Relaxed surfaces of BiPbVO5 (C2/m)

Miller indices refer to the conventional cell with roughly a = 13.5 Å, b = 5.6 Å, c = 7.0 Å, beta = 114.0°. A slab's termination, or an adsorbate's site, needn't be the most stable one. Unless it was free, the lattice is the bulk crystal's, which may come from another functional.

A (110) slab (6 Bi, 30 O, 6 Pb and 6 V atoms), relaxed in r2SCAN+rVV10 with the first 20 atoms held:
48
Lattice="6.9566 0 0 -2.7863 6.8657 0 0 0 29.5406" pbc="T T F"
O 1.9 5.782 11.674
Pb 2.318 3.329 12.152
Pb -0.934 3.745 12.334
O -0.516 1.292 12.812
O -2.052 5.745 13.212
O 4.17 2.958 13.562
V 0.476 0.415 13.887
Bi 4.225 0.813 14.062
O 1.989 1.206 14.234
O 1.9 4.638 14.281
O 6.441 0.217 15.26
O -0.605 3.649 15.307
Bi 4.116 4.042 15.479
V 0.908 4.44 15.654
O 4.17 1.897 15.979
O 0.65 5.976 16.328
O 1.9 3.563 16.729
Pb 2.318 1.11 17.206
Pb 6.023 1.526 17.389
O 3.655 5.938 17.866
O -0.258 3.299 7.588
Pb -0.525 5.624 7.654
O 4.42 4.98 8.411
O 0.95 0.856 8.497
V 0.569 2.5 8.84
Bi 4.201 2.938 9.136
O 2.088 6.804 9.194
O 1.989 3.363 9.29
O -0.407 5.719 9.982
O -0.565 2.457 10.124
Bi 4.164 6.279 10.122
V 1.019 6.612 10.514
O 4.169 4.072 10.921
O 3.413 1.299 11.103
O 4.928 3.556 18.437
O 4.172 0.782 18.62
V 4.535 5.109 19.026
O 1.949 2.398 19.417
Bi 1.391 5.442 19.419
O -0.996 6.001 19.559
O -0.605 1.491 20.251
O 3.467 4.916 20.347
Bi 4.139 1.917 20.405
V 0.816 2.355 20.701
O 0.434 3.998 21.044
O 1.134 6.74 21.13
Pb -0.878 6.097 21.887
O 1.642 1.556 21.953

A (110) slab (8 Bi, 40 O, 8 Pb and 8 V atoms), relaxed in r2SCAN+rVV10 with the first 24 atoms held:
64
Lattice="6.9566 0 0 -2.7863 6.8657 0 0 0 34.5951" pbc="T T F"
V 0.476 0.415 13.887
Bi 4.225 0.813 14.062
O 1.989 1.206 14.234
O 1.9 4.638 14.281
O 6.441 0.217 15.26
O -0.605 3.649 15.307
Bi 4.116 4.042 15.479
V 0.908 4.44 15.654
O 4.17 1.897 15.979
O 0.65 5.976 16.328
O 1.9 3.563 16.729
Pb 2.318 1.11 17.206
Pb 6.023 1.526 17.389
O 3.655 5.938 17.866
O 4.904 3.525 18.267
O 4.17 0.739 18.616
V 4.646 5.061 18.941
Bi 1.439 5.46 19.116
O 1.9 2.419 19.335
O -0.797 5.852 19.288
O 3.655 4.863 20.314
O 6.352 1.43 20.361
Bi 4.116 1.822 20.533
V 0.908 2.221 20.708
O -0.415 3.34 7.533
Pb -0.696 5.649 7.63
O 4.249 5.024 8.39
O 0.782 0.909 8.473
V 0.367 2.547 8.812
Bi 3.964 2.976 9.135
O 1.92 6.765 9.199
O 1.757 3.43 9.311
O -0.594 5.755 9.97
O -0.813 2.477 10.057
Bi 3.998 6.338 10.079
V 0.825 6.65 10.507
O 3.978 4.144 10.911
O 3.233 1.384 10.985
O 1.615 5.865 11.753
Pb 2.199 3.352 12.213
Pb -1.067 3.795 12.25
O -0.508 1.275 12.79
O -2.027 5.704 13.324
O 4.137 2.945 13.536
O 1.417 6.557 21.059
O 0.625 3.798 21.272
O 1.892 1.36 21.805
Pb -0.336 5.706 22.345
Pb 3.355 6.149 22.382
O 3.939 3.636 22.842
O 5.108 1.251 23.61
O 1.576 5.357 23.684
V 4.73 2.851 24.088
O 2.197 0.159 24.538
Bi 1.556 3.163 24.516
O -0.808 3.747 24.625
O 3.798 6.071 25.284
O 3.634 2.736 25.397
Bi 1.59 6.526 25.46
V 1.017 0.089 25.783
O 0.602 1.727 26.122
O 1.306 4.477 26.205
Pb -0.706 3.853 26.965
O -0.987 6.161 27.062
